Relaxed structures from a DFT study of NH2 adsorbed on Ru(0001) precovered with 5.9 NH per nm²

They can include metastable forms and reference structures, such as a clean host or a free molecule. Learned potentials proposed many of the starting structures, and made any amorphous part.

A slab (H8N7Ru64), relaxed in rev-vdW-DF2 with the first 32 atoms held:
79
Lattice="10.8425 0 0 -5.4212 9.3898 0 0 0 22.5" pbc="T T F"
Ru 0 1.565 6
Ru 2.711 1.565 6
Ru 5.421 1.565 6
Ru 8.132 1.565 6
Ru -1.355 3.912 6
Ru 1.355 3.912 6
Ru 4.066 3.912 6
Ru 6.777 3.912 6
Ru -2.711 6.26 6
Ru 0 6.26 6
Ru 2.711 6.26 6
Ru 5.421 6.26 6
Ru -4.066 8.607 6
Ru -1.355 8.607 6
Ru 1.355 8.607 6
Ru 4.066 8.607 6
Ru 1.355 0.783 8.138
Ru 4.066 0.783 8.138
Ru 6.777 0.783 8.138
Ru 9.487 0.783 8.138
Ru 0 3.13 8.138
Ru 2.711 3.13 8.138
Ru 5.421 3.13 8.138
Ru 8.132 3.13 8.138
Ru -1.355 5.477 8.138
Ru 1.355 5.477 8.138
Ru 4.066 5.477 8.138
Ru 6.777 5.477 8.138
Ru -2.711 7.825 8.138
Ru 0 7.825 8.138
Ru 2.711 7.825 8.138
Ru 5.421 7.825 8.138
Ru 1.352 3.894 10.241
Ru 5.444 6.264 10.247
Ru -1.368 8.611 10.228
Ru 4.089 8.616 10.237
Ru -0.012 1.577 10.271
Ru 2.718 1.587 10.283
Ru 5.42 1.574 10.274
Ru 8.151 1.562 10.276
Ru -1.341 3.892 10.272
Ru 4.062 3.88 10.296
Ru 6.792 3.911 10.251
Ru -2.732 6.271 10.28
Ru 0.017 6.266 10.284
Ru 2.693 6.26 10.276
Ru -4.072 8.578 10.284
Ru 1.352 8.593 10.28
Ru 4.063 0.75 12.327
Ru 1.339 0.764 12.303
Ru 6.786 0.81 12.308
Ru -1.399 5.457 12.304
Ru 4.108 5.505 12.322
Ru 9.485 0.864 12.392
Ru -0.065 3.093 12.394
Ru 8.227 3.072 12.388
Ru 1.362 5.551 12.439
Ru -2.723 7.808 12.385
Ru 2.631 7.808 12.447
Ru 2.786 3.087 12.488
Ru 5.352 3.055 12.492
Ru 6.798 5.527 12.479
Ru 0.04 7.789 12.472
Ru 5.465 7.82 12.48
N 6.87 3.837 13.597
N 1.305 3.895 13.595
N 4.037 8.699 13.621
N 5.378 6.232 13.715
N -1.392 8.621 13.659
N 1.349 7.04 13.804
N 4.066 3.038 14.144
H 6.862 3.824 14.622
H 1.314 3.891 14.62
H 4.027 8.701 14.647
H 4.053 2.211 14.746
H 4.078 3.89 14.717
H 5.417 6.274 14.741
H -1.401 8.592 14.684
H 1.347 7.044 14.83

A slab (H8N7Ru64), relaxed in rev-vdW-DF2 with the first 32 atoms held:
79
Lattice="10.8425 0 0 -5.4212 9.3898 0 0 0 22.5" pbc="T T F"
Ru 0 1.565 6
Ru 2.711 1.565 6
Ru 5.421 1.565 6
Ru 8.132 1.565 6
Ru -1.355 3.912 6
Ru 1.355 3.912 6
Ru 4.066 3.912 6
Ru 6.777 3.912 6
Ru -2.711 6.26 6
Ru 0 6.26 6
Ru 2.711 6.26 6
Ru 5.421 6.26 6
Ru -4.066 8.607 6
Ru -1.355 8.607 6
Ru 1.355 8.607 6
Ru 4.066 8.607 6
Ru 1.355 0.783 8.138
Ru 4.066 0.783 8.138
Ru 6.777 0.783 8.138
Ru 9.487 0.783 8.138
Ru 0 3.13 8.138
Ru 2.711 3.13 8.138
Ru 5.421 3.13 8.138
Ru 8.132 3.13 8.138
Ru -1.355 5.477 8.138
Ru 1.355 5.477 8.138
Ru 4.066 5.477 8.138
Ru 6.777 5.477 8.138
Ru -2.711 7.825 8.138
Ru 0 7.825 8.138
Ru 2.711 7.825 8.138
Ru 5.421 7.825 8.138
Ru -0.007 1.575 10.238
Ru -1.335 3.923 10.235
Ru 4.055 3.913 10.226
Ru 5.414 6.249 10.246
Ru -1.324 8.598 10.25
Ru 1.362 8.585 10.228
Ru 4.061 8.603 10.235
Ru 2.694 1.569 10.273
Ru 5.437 1.554 10.287
Ru 8.134 1.555 10.294
Ru 1.337 3.882 10.281
Ru 6.763 3.916 10.291
Ru -2.693 6.241 10.263
Ru -0.012 6.264 10.283
Ru 2.736 6.266 10.295
Ru -4.075 8.618 10.285
Ru 3.989 0.742 12.335
Ru 2.729 3.165 12.337
Ru 1.364 5.461 12.308
Ru -2.643 7.78 12.282
Ru 9.564 0.732 12.355
Ru -1.374 5.535 12.395
Ru 6.79 5.529 12.378
Ru -0.054 7.774 12.397
Ru 2.738 7.843 12.375
Ru 5.383 7.808 12.363
Ru 1.427 0.758 12.517
Ru 6.792 0.825 12.47
Ru 0.039 3.119 12.479
Ru 5.455 3.072 12.487
Ru 8.053 3.111 12.454
Ru 4.056 5.495 12.49
N -1.374 3.982 13.628
N 1.34 8.535 13.621
N -0.01 1.496 13.689
N 4.009 3.865 13.689
N 5.48 6.322 13.682
N 6.774 2.332 13.808
N 2.841 0.659 14.085
H 1.346 8.497 14.645
H -0.015 1.488 14.716
H 2.834 1.491 14.685
H 4.043 3.906 14.715
H -1.388 3.991 14.653
H 5.484 6.324 14.708
H -2.569 9.207 14.669
H 6.773 2.339 14.833

A slab (H8N7Ru64), relaxed in rev-vdW-DF2 with the first 32 atoms held:
79
Lattice="10.8425 0 0 -5.4212 9.3898 0 0 0 22.5" pbc="T T F"
Ru 0 1.565 6
Ru 2.711 1.565 6
Ru 5.421 1.565 6
Ru 8.132 1.565 6
Ru -1.355 3.912 6
Ru 1.355 3.912 6
Ru 4.066 3.912 6
Ru 6.777 3.912 6
Ru -2.711 6.26 6
Ru 0 6.26 6
Ru 2.711 6.26 6
Ru 5.421 6.26 6
Ru -4.066 8.607 6
Ru -1.355 8.607 6
Ru 1.355 8.607 6
Ru 4.066 8.607 6
Ru 1.355 0.783 8.138
Ru 4.066 0.783 8.138
Ru 6.777 0.783 8.138
Ru 9.487 0.783 8.138
Ru 0 3.13 8.138
Ru 2.711 3.13 8.138
Ru 5.421 3.13 8.138
Ru 8.132 3.13 8.138
Ru -1.355 5.477 8.138
Ru 1.355 5.477 8.138
Ru 4.066 5.477 8.138
Ru 6.777 5.477 8.138
Ru -2.711 7.825 8.138
Ru 0 7.825 8.138
Ru 2.711 7.825 8.138
Ru 5.421 7.825 8.138
Ru -1.34 8.609 10.248
Ru -0.022 1.556 10.275
Ru 2.717 1.581 10.284
Ru 5.426 1.589 10.266
Ru 8.148 1.568 10.254
Ru -1.366 3.889 10.282
Ru 1.352 3.91 10.258
Ru 4.06 3.884 10.289
Ru 6.797 3.913 10.253
Ru -2.725 6.268 10.264
Ru 0.013 6.269 10.256
Ru 2.68 6.251 10.281
Ru 5.443 6.258 10.28
Ru -4.073 8.593 10.264
Ru 1.342 8.584 10.282
Ru 4.07 8.603 10.254
Ru 1.332 0.766 12.299
Ru 4.081 0.764 12.322
Ru 4.048 5.508 12.295
Ru 6.772 0.767 12.353
Ru -0.024 3.085 12.366
Ru -1.371 5.469 12.352
Ru 6.787 5.564 12.387
Ru -2.794 7.808 12.394
Ru 2.686 7.782 12.371
Ru 5.499 7.767 12.398
Ru 9.509 0.802 12.489
Ru 2.771 3.064 12.495
Ru 5.336 3.106 12.477
Ru 8.18 3.123 12.473
Ru 1.375 5.497 12.49
Ru 0.028 7.839 12.498
N 1.324 3.824 13.633
N 6.768 4 13.598
N 4.106 8.496 13.618
N -1.45 8.665 13.645
N 8.078 1.524 13.691
N -0.057 6.23 13.68
N 4.067 3.053 14.133
H 6.738 3.985 14.623
H 4.11 8.482 14.643
H 8.064 1.516 14.717
H 4.084 2.22 14.728
H 1.327 3.814 14.659
H 4.048 3.897 14.719
H -0.093 6.21 14.705
H -1.469 8.61 14.669

A slab (H8N7Ru64), relaxed in rev-vdW-DF2 with the first 32 atoms held:
79
Lattice="10.8425 0 0 -5.4212 9.3898 0 0 0 22.5" pbc="T T F"
Ru 0 1.565 6
Ru 2.711 1.565 6
Ru 5.421 1.565 6
Ru 8.132 1.565 6
Ru -1.355 3.912 6
Ru 1.355 3.912 6
Ru 4.066 3.912 6
Ru 6.777 3.912 6
Ru -2.711 6.26 6
Ru 0 6.26 6
Ru 2.711 6.26 6
Ru 5.421 6.26 6
Ru -4.066 8.607 6
Ru -1.355 8.607 6
Ru 1.355 8.607 6
Ru 4.066 8.607 6
Ru 1.355 0.783 8.138
Ru 4.066 0.783 8.138
Ru 6.777 0.783 8.138
Ru 9.487 0.783 8.138
Ru 0 3.13 8.138
Ru 2.711 3.13 8.138
Ru 5.421 3.13 8.138
Ru 8.132 3.13 8.138
Ru -1.355 5.477 8.138
Ru 1.355 5.477 8.138
Ru 4.066 5.477 8.138
Ru 6.777 5.477 8.138
Ru -2.711 7.825 8.138
Ru 0 7.825 8.138
Ru 2.711 7.825 8.138
Ru 5.421 7.825 8.138
Ru 1.362 3.909 10.237
Ru 6.772 3.892 10.248
Ru 0.014 6.254 10.236
Ru -4.087 8.605 10.246
Ru 4.053 8.607 10.236
Ru -0.014 1.555 10.279
Ru 2.736 1.563 10.273
Ru 5.422 1.577 10.25
Ru 8.141 1.562 10.299
Ru -1.348 3.901 10.279
Ru 4.103 3.892 10.27
Ru -2.72 6.237 10.257
Ru 2.699 6.269 10.282
Ru 5.436 6.264 10.289
Ru -1.333 8.625 10.284
Ru 1.364 8.591 10.251
Ru 1.421 0.791 12.338
Ru 2.715 3.166 12.333
Ru -1.325 5.491 12.348
Ru 4.035 5.45 12.311
Ru -2.773 7.776 12.299
Ru 6.747 0.734 12.37
Ru 9.474 0.849 12.415
Ru -0.042 3.067 12.411
Ru 8.23 3.105 12.414
Ru 6.792 5.549 12.448
Ru 0.026 7.786 12.357
Ru 2.698 7.833 12.38
Ru 3.98 0.76 12.51
Ru 5.381 3.141 12.48
Ru 1.378 5.508 12.502
Ru 5.473 7.787 12.461
N 6.857 3.931 13.621
N 4.045 8.634 13.626
N 5.44 1.496 13.659
N 1.377 3.829 13.654
N -0.056 6.302 13.693
N -3.999 7.086 13.777
N 2.568 0.728 14.092
H 6.891 3.908 14.646
H 5.462 1.482 14.686
H 2.596 1.564 14.683
H 1.337 3.863 14.679
H -0.052 6.288 14.719
H 4.018 8.65 14.651
H -2.872 9.276 14.673
H -4.016 7.03 14.802

A slab (H6N6Ru64), relaxed in rev-vdW-DF2 with the first 32 atoms held:
76
Lattice="10.8425 0 0 -5.4212 9.3898 0 0 0 22.5" pbc="T T F"
Ru 0 1.565 6
Ru 2.711 1.565 6
Ru 5.421 1.565 6
Ru 8.132 1.565 6
Ru -1.355 3.912 6
Ru 1.355 3.912 6
Ru 4.066 3.912 6
Ru 6.777 3.912 6
Ru -2.711 6.26 6
Ru 0 6.26 6
Ru 2.711 6.26 6
Ru 5.421 6.26 6
Ru -4.066 8.607 6
Ru -1.355 8.607 6
Ru 1.355 8.607 6
Ru 4.066 8.607 6
Ru 1.355 0.783 8.138
Ru 4.066 0.783 8.138
Ru 6.777 0.783 8.138
Ru 9.487 0.783 8.138
Ru 0 3.13 8.138
Ru 2.711 3.13 8.138
Ru 5.421 3.13 8.138
Ru 8.132 3.13 8.138
Ru -1.355 5.477 8.138
Ru 1.355 5.477 8.138
Ru 4.066 5.477 8.138
Ru 6.777 5.477 8.138
Ru -2.711 7.825 8.138
Ru 0 7.825 8.138
Ru 2.711 7.825 8.138
Ru 5.421 7.825 8.138
Ru 0.003 1.572 10.237
Ru -1.335 3.925 10.238
Ru 4.053 3.916 10.235
Ru 5.412 6.249 10.246
Ru 1.363 8.585 10.228
Ru 4.056 8.601 10.244
Ru 2.703 1.576 10.264
Ru 5.433 1.555 10.284
Ru 8.132 1.562 10.288
Ru 1.346 3.886 10.287
Ru 6.769 3.917 10.292
Ru -2.693 6.245 10.262
Ru -0.016 6.267 10.285
Ru 2.735 6.263 10.298
Ru -4.068 8.611 10.277
Ru -1.331 8.599 10.261
Ru 3.984 0.739 12.315
Ru 1.36 5.46 12.311
Ru -2.646 7.831 12.318
Ru 9.544 0.73 12.361
Ru 1.409 0.764 12.397
Ru 2.711 3.121 12.369
Ru -1.375 5.543 12.399
Ru 6.796 5.531 12.378
Ru -0.068 7.784 12.406
Ru 2.736 7.837 12.377
Ru 5.392 7.82 12.362
Ru 6.796 0.833 12.466
Ru 0.044 3.109 12.474
Ru 5.463 3.063 12.478
Ru 8.055 3.115 12.454
Ru 4.051 5.496 12.487
N -1.365 3.981 13.625
N 1.335 8.546 13.617
N 0.041 1.464 13.669
N 4.014 3.854 13.668
N 5.482 6.323 13.671
N 6.782 2.335 13.809
H 1.33 8.517 14.642
H 0.048 1.434 14.694
H 4.019 3.847 14.693
H -1.381 3.987 14.651
H 5.507 6.335 14.697
H 6.782 2.338 14.835
